Relaxed crystal structures

TiF (Fm-3m), relaxed in r2SCAN:
{"group": "Fm-3m", "cell": {"a": 4.708}, "sites": [["Ti", "4a", 0, 0, 0], ["F", "4b", 0.5, 0.5, 0.5]]}

ZrTi7N8 (Fm-3m), relaxed in PBEsol:
{"group": "Fm-3m", "cell": {"a": 8.51}, "sites": [["Zr", "4a", 0, 0, 0], ["Ti", "4b", 0.5, 0.5, 0.5], ["Ti", "24d", 0, 0.25, 0.25], ["N", "8c", 0.25, 0.25, 0.25], ["N", "24e", 0.2563, 0, 0]]}
